Relaxed structures: Pbcn AlTaO4(010) on I4/mmm Ca4As2O(001)

1 cell of AlTaO4(010) on 1 of Ca4As2O(001), with [001] along [010]; the film is strained by +1.5% and −4.6% in the plane and +1.4% along its normal. The learned potential PET-MAD placed the film on the substrate, for up to three pairs of terminations. DFT then relaxed up to 6 Å on each side of the interface, with the rest of the substrate held and the rest of the film rigid, and the same atoms of each slab alone.

The interface (8 Al, 6 As, 12 Ca, 35 O and 8 Ta atoms), relaxed in r2SCAN+rVV10:
69
Lattice="4.5304 0 0 0 4.5304 0 0 0 57.6" pbc="T T F"
Ca 0.002 0.004 6.776
As 2.263 2.263 7.182
O 4.53 4.529 9.247
Ca 2.263 0 9.294
Ca 4.527 2.265 9.297
As 2.265 2.265 11.395
Ca 0 0 11.924
Ca 2.265 2.265 14.34
As 0 0 14.869
Ca 2.265 0 16.971
Ca 0 2.265 16.971
O 2.265 2.265 16.971
As 0 0 19.074
Ca 2.265 2.265 19.603
Ca 0 0 22.019
As 2.265 2.265 22.548
O 0 0 24.573
Ca 2.265 0 24.621
Ca 0 2.265 24.621
As 2.265 2.265 26.696
Ca 0 0 27.259
O 0.927 0.989 29.174
O 3.603 3.541 29.174
Al 2.265 2.265 29.283
Ta 0 0 30.481
O 3.086 1.338 30.661
O 1.444 3.192 30.661
O 0.769 1.006 32.138
O 3.76 3.524 32.138
Ta 2.265 2.265 32.357
Al 0 4.53 33.507
O 3.042 1.062 33.618
O 1.488 3.469 33.618
O 0.782 1.069 34.908
O 3.747 3.463 34.909
Al 2.265 0 35.036
Ta 4.53 2.264 36.172
O 3.026 1.01 36.417
O 1.502 3.519 36.417
O 0.75 1.245 37.83
O 3.776 3.286 37.833
Ta 2.261 4.527 38.076
Al 4.529 2.264 39.211
O 3.028 1.21 39.336
O 1.501 3.315 39.337
O 0.761 1.212 40.624
O 3.767 3.316 40.624
Al 2.265 2.262 40.749
Ta 4.528 4.529 41.883
O 3.015 1.242 42.13
O 1.513 3.287 42.127
O 0.759 1.013 43.543
O 3.771 3.516 43.542
Ta 2.265 2.265 43.788
Al 0 4.53 44.924
O 3.047 1.067 45.052
O 1.482 3.463 45.052
O 0.79 1.061 46.322
O 3.741 3.47 46.324
Al 2.266 4.53 46.5
Ta 0 2.263 47.538
O 3.066 0.997 47.869
O 1.462 3.537 47.872
O 0.859 1.301 49.243
O 3.669 3.23 49.244
Ta 2.26 4.526 49.63
Al 4.526 2.262 50.444
O 3.269 1.06 50.834
O 1.252 3.466 50.837

The strained slab of Pbcn AlTaO4(010) alone (8 Al, 32 O and 8 Ta atoms), relaxed in r2SCAN+rVV10:
48
Lattice="4.5304 0 0 0 4.5304 0 0 0 35.84" pbc="T T F"
O 1.009 1.065 7.069
O 3.518 3.464 7.068
Al 2.263 2.264 7.464
Ta 4.528 4.529 8.268
O 3.123 1.302 8.668
O 1.405 3.229 8.668
O 0.799 0.996 10.032
O 3.73 3.535 10.031
Ta 2.264 2.265 10.367
Al 0 0 11.397
O 3.056 1.058 11.585
O 1.474 3.473 11.585
O 0.783 1.069 12.848
O 3.748 3.463 12.848
Al 2.266 0.001 12.975
Ta 0 2.264 14.112
O 3.026 1.01 14.357
O 1.502 3.519 14.357
O 0.751 1.245 15.77
O 3.777 3.286 15.773
Ta 2.261 4.528 16.016
Al 4.53 2.264 17.151
O 3.028 1.21 17.276
O 1.502 3.316 17.277
O 0.762 1.212 18.564
O 3.767 3.316 18.563
Al 2.265 2.262 18.689
Ta 4.528 4.529 19.823
O 3.015 1.242 20.07
O 1.513 3.287 20.067
O 0.759 1.013 21.483
O 3.771 3.516 21.482
Ta 2.265 2.265 21.728
Al 0 0 22.864
O 3.047 1.067 22.991
O 1.482 3.463 22.991
O 0.79 1.061 24.262
O 3.742 3.47 24.263
Al 2.266 0 24.439
Ta 0 2.263 25.477
O 3.066 0.997 25.808
O 1.463 3.537 25.812
O 0.859 1.302 27.183
O 3.669 3.23 27.184
Ta 2.26 4.526 27.569
Al 4.527 2.262 28.384
O 3.269 1.06 28.774
O 1.252 3.467 28.777
